Relaxed structures: Fm-3m Co2FeAl(100) on P-6m2 TaN(10-10)

1 cell of Co2FeAl(100) on 2 of TaN(10-10), with [01-1] along [1-213]; the film is strained by +3.9% and +2.1% in the plane and −3.3% along its normal. The learned potential PET-MAD placed the film on the substrate, for up to three pairs of terminations. DFT then relaxed up to 6 Å on each side of the interface, with the rest of the substrate held and the rest of the film rigid, and the same atoms of each slab alone.

The interface (5 Al, 10 Co, 5 Fe, 10 N and 10 Ta atoms), relaxed in r2SCAN+rVV10:
40
Lattice="2.8808 2.9305 0 -2.8808 2.9305 0 0 0 38.4" pbc="T T F"
Ta 0.001 0.002 6.721
Ta 0.001 2.932 6.721
N -1.442 1.467 7.555
N 1.439 1.467 7.555
Ta 0.002 1.466 9.239
Ta 0.002 4.396 9.239
N -1.443 2.929 10.09
N 1.438 2.929 10.09
Ta 0 0 11.773
Ta 0 2.93 11.773
N -1.44 1.465 12.618
N 1.44 1.465 12.618
Ta 0 1.466 14.312
Ta 0 4.396 14.312
N -1.441 2.929 15.16
N 1.44 2.933 15.16
Ta 0 0.001 16.866
Ta 0 2.931 16.865
N -1.441 1.466 17.538
N 1.44 1.466 17.519
Al -1.442 1.468 19.427
Fe 1.438 1.469 19.465
Co -0.001 0.003 20.724
Co -0.002 2.934 20.724
Fe -1.442 1.469 22.191
Al 1.438 1.469 22.169
Co -0.002 0.004 23.526
Co -0.002 2.935 23.526
Al -1.443 1.47 24.928
Fe 1.438 1.47 24.928
Co -0.002 0.004 26.293
Co -0.002 2.935 26.293
Fe -1.443 1.47 27.658
Al 1.438 1.47 27.658
Co -0.002 0.004 29.023
Co -0.002 2.935 29.023
Al -1.443 1.47 30.387
Fe 1.438 1.47 30.387
Co -0.002 0.004 31.752
Co -0.002 2.935 31.752

The strained slab of Fm-3m Co2FeAl(100) alone (5 Al, 10 Co and 5 Fe atoms), relaxed in r2SCAN+rVV10:
20
Lattice="2.8808 2.9305 0 -2.8808 2.9305 0 0 0 25.6" pbc="T T F"
Al -1.446 1.477 6.6
Fe 1.435 1.477 6.683
Co -0.006 0.012 7.895
Co -0.006 2.942 7.895
Fe -1.446 1.477 9.378
Al 1.435 1.477 9.362
Co -0.005 0.012 10.711
Co -0.005 2.942 10.711
Al -1.446 1.477 12.118
Fe 1.435 1.477 12.118
Co -0.005 0.012 13.482
Co -0.005 2.942 13.482
Fe -1.446 1.477 14.847
Al 1.435 1.477 14.847
Co -0.005 0.012 16.212
Co -0.005 2.942 16.212
Al -1.446 1.477 17.577
Fe 1.435 1.477 17.577
Co -0.005 0.012 18.942
Co -0.005 2.942 18.942

The interface (5 Al, 10 Co, 5 Fe, 10 N and 10 Ta atoms), relaxed in r2SCAN+rVV10:
40
Lattice="2.8808 2.9305 0 -2.8808 2.9305 0 0 0 38.4" pbc="T T F"
Ta 0.001 0.002 6.746
Ta 0.001 2.932 6.746
N -1.442 1.467 7.58
N 1.439 1.467 7.58
Ta 0.002 1.466 9.264
Ta 0.002 4.396 9.264
N -1.443 2.929 10.115
N 1.438 2.929 10.115
Ta 0 0 11.798
Ta 0 2.93 11.798
N -1.44 1.465 12.643
N 1.44 1.465 12.643
Ta 0 1.466 14.342
Ta -0.001 4.397 14.341
N -1.442 2.932 15.182
N 1.44 2.932 15.181
Ta -0.001 0.004 16.909
Ta -0.001 2.931 16.913
N -1.44 1.467 17.517
N 1.438 1.467 17.516
Co 1.358 1.578 19.372
Co 1.502 4.306 19.37
Al -2.846 2.912 20.729
Fe -0.023 2.957 20.717
Co -1.438 1.464 22.087
Co 1.427 1.487 22.095
Fe -0.002 0.01 23.463
Al -0.01 2.945 23.46
Co -1.445 1.477 24.834
Co 1.436 1.477 24.834
Al -0.004 0.012 26.199
Fe -0.005 2.942 26.199
Co -1.445 1.477 27.564
Co 1.436 1.477 27.564
Fe -0.004 0.012 28.928
Al -0.005 2.942 28.928
Co -1.445 1.477 30.293
Co 1.436 1.477 30.293
Al -0.004 0.012 31.658
Fe -0.005 2.942 31.658

The strained slab of Fm-3m Co2FeAl(100) alone (5 Al, 10 Co and 5 Fe atoms), relaxed in r2SCAN+rVV10:
20
Lattice="2.8808 2.9305 0 -2.8808 2.9305 0 0 0 25.6" pbc="T T F"
Co -1.445 1.489 6.502
Co 1.436 1.489 6.502
Al -0.004 0.024 7.961
Fe -0.004 2.954 8.008
Co -1.445 1.489 9.35
Co 1.436 1.489 9.351
Fe -0.004 0.024 10.739
Al -0.004 2.954 10.745
Co -1.445 1.489 12.118
Co 1.436 1.489 12.118
Al -0.004 0.024 13.482
Fe -0.004 2.954 13.482
Co -1.445 1.489 14.847
Co 1.436 1.489 14.847
Fe -0.004 0.024 16.212
Al -0.004 2.954 16.212
Co -1.445 1.489 17.577
Co 1.436 1.489 17.577
Al -0.004 0.024 18.942
Fe -0.004 2.954 18.942
